Relaxed structures: P42/mnm GeO2(100) on I41/amd Mg2NF(001)

4 cells of GeO2(100) on 3 of Mg2NF(001), with [001] along [110]; the film is strained by +2.2% and +0.2% in the plane and −1.3% along its normal. The learned potential PET-MAD placed the film on the substrate, for up to three pairs of terminations. DFT then relaxed up to 6 Å on each side of the interface, with the rest of the substrate held and the rest of the film rigid, and the same atoms of each slab alone.

The strained slab of P42/mnm GeO2(100) alone (32 Ge and 64 O atoms), relaxed in r2SCAN+rVV10:
96
Lattice="4.1561 4.1561 0 -8.3123 4.1561 0 0 0 30.24" pbc="T T F"
O -1.024 3.098 6.541
O -6.22 4.138 6.542
O 1.054 5.177 6.542
O -4.142 6.215 6.542
Ge -1.706 1.702 7.507
Ge 0.372 3.78 7.507
Ge -4.824 4.819 7.507
Ge -2.746 6.897 7.507
O 0.094 1.986 8.294
O -5.102 3.025 8.295
O 2.173 4.064 8.294
O -3.023 5.103 8.295
O -2.566 2.566 8.865
O -0.488 4.644 8.866
O -5.683 5.683 8.866
O -3.605 7.761 8.866
Ge 0.954 1.124 9.691
Ge -4.241 2.163 9.69
Ge 3.032 3.202 9.69
Ge -2.163 4.241 9.69
O -0.682 0.682 10.543
O 1.396 2.761 10.542
O -3.798 3.8 10.542
O -1.721 5.878 10.542
O -1.2 3.279 11.004
O -6.395 4.318 11.004
O 0.879 5.357 11.004
O -4.317 6.397 11.004
Ge -1.644 1.644 11.861
Ge 0.434 3.722 11.861
Ge -4.761 4.761 11.861
Ge -2.683 6.839 11.861
O -0.017 2.098 12.733
O -5.212 3.138 12.733
O 2.062 4.176 12.733
O -3.134 5.215 12.733
O -2.614 2.619 13.162
O -0.536 4.697 13.162
O -5.731 5.736 13.162
O -3.653 7.814 13.162
Ge 0.954 1.123 14.034
Ge -4.242 2.162 14.034
Ge 3.032 3.201 14.034
Ge -2.163 4.24 14.034
O -0.674 0.67 14.904
O 1.404 2.749 14.904
O -3.791 3.788 14.904
O -1.713 5.866 14.904
O -1.194 3.269 15.336
O -6.389 4.308 15.336
O 0.884 5.347 15.336
O -4.311 6.386 15.336
Ge -1.644 1.644 16.205
Ge 0.434 3.722 16.205
Ge -4.761 4.761 16.205
Ge -2.683 6.839 16.205
O -0.017 2.098 17.077
O -5.212 3.138 17.077
O 2.062 4.176 17.077
O -3.134 5.215 17.077
O -2.614 2.619 17.507
O -0.536 4.697 17.507
O -5.731 5.736 17.507
O -3.653 7.814 17.507
Ge 0.954 1.123 18.378
Ge -4.242 2.162 18.378
Ge 3.032 3.201 18.378
Ge -2.163 4.24 18.378
O -0.681 0.681 19.236
O 1.397 2.759 19.236
O -3.798 3.798 19.236
O -1.72 5.876 19.236
O -1.201 3.28 19.698
O -6.396 4.319 19.698
O 0.877 5.358 19.698
O -4.318 6.397 19.698
Ge -1.643 1.643 20.549
Ge 0.435 3.721 20.549
Ge -4.76 4.76 20.549
Ge -2.682 6.838 20.549
O 0.032 2.046 21.375
O -5.163 3.085 21.375
O 2.11 4.124 21.375
O -3.085 5.163 21.375
O -2.503 2.506 21.945
O -0.425 4.583 21.945
O -5.62 5.623 21.945
O -3.542 7.701 21.945
Ge 0.892 1.182 22.733
Ge -4.303 2.221 22.733
Ge 2.97 3.26 22.733
Ge -2.225 4.299 22.733
O -0.504 0.5 23.699
O 1.574 2.578 23.699
O -3.621 3.617 23.699
O -1.543 5.695 23.699
